Relaxed point defects in RbZr2Ir3As2Pt2Al2 (P-3m1)

Each is one defect in a periodic cell, named by the atoms that it adds and removes. Nearby atoms may have rearranged, and its site needn't be the most stable one. Unless it was free, the lattice is the bulk crystal's, which may come from another functional.

One interstitial He atom (Al6As6HeIr9Pt6Rb3Zr6), relaxed in r2SCAN with the lattice free:
37
Lattice="-6.4624 -3.7311 0 6.4624 -3.7311 0 0 0 14.3424" pbc="T T T"
He 0.002 -4.975 0.16
Pt -2.149 -6.217 2.657
Pt 2.154 -6.217 2.657
Pt 0.002 -2.491 2.657
As -4.306 -4.975 2.867
As 0.002 -4.975 2.921
As -2.152 -1.244 2.867
Zr -2.156 -3.729 4.295
Zr 2.16 -3.729 4.295
Zr 0.002 -0.005 4.295
Ir -4.306 -4.975 5.512
Ir 0.002 -4.975 5.523
Ir -2.152 -1.244 5.512
Al -2.152 -6.219 6.228
Al -4.306 -2.488 6.228
Al 0.002 -2.488 6.228
Ir -6.46 -3.731 7.158
Ir -2.152 -3.732 7.158
Ir 2.156 -3.732 7.158
Al -4.306 -4.975 8.085
Al 0.002 -4.975 8.097
Al -2.152 -1.244 8.085
Ir -4.305 -2.488 8.8
Ir 0.002 -2.487 8.8
Ir 4.31 -2.488 8.8
Zr -2.153 -3.731 10.019
Zr 2.158 -3.731 10.019
Zr 0.002 -0.002 10.019
As -2.151 -6.218 11.442
As -4.307 -2.487 11.442
As 0.002 -2.489 11.442
Pt 0.002 -4.975 11.619
Pt -4.306 -4.975 11.661
Pt -2.152 -1.244 11.661
Rb -2.264 -3.667 14.324
Rb 2.268 -3.667 14.324
Rb 0.002 -0.13 14.324
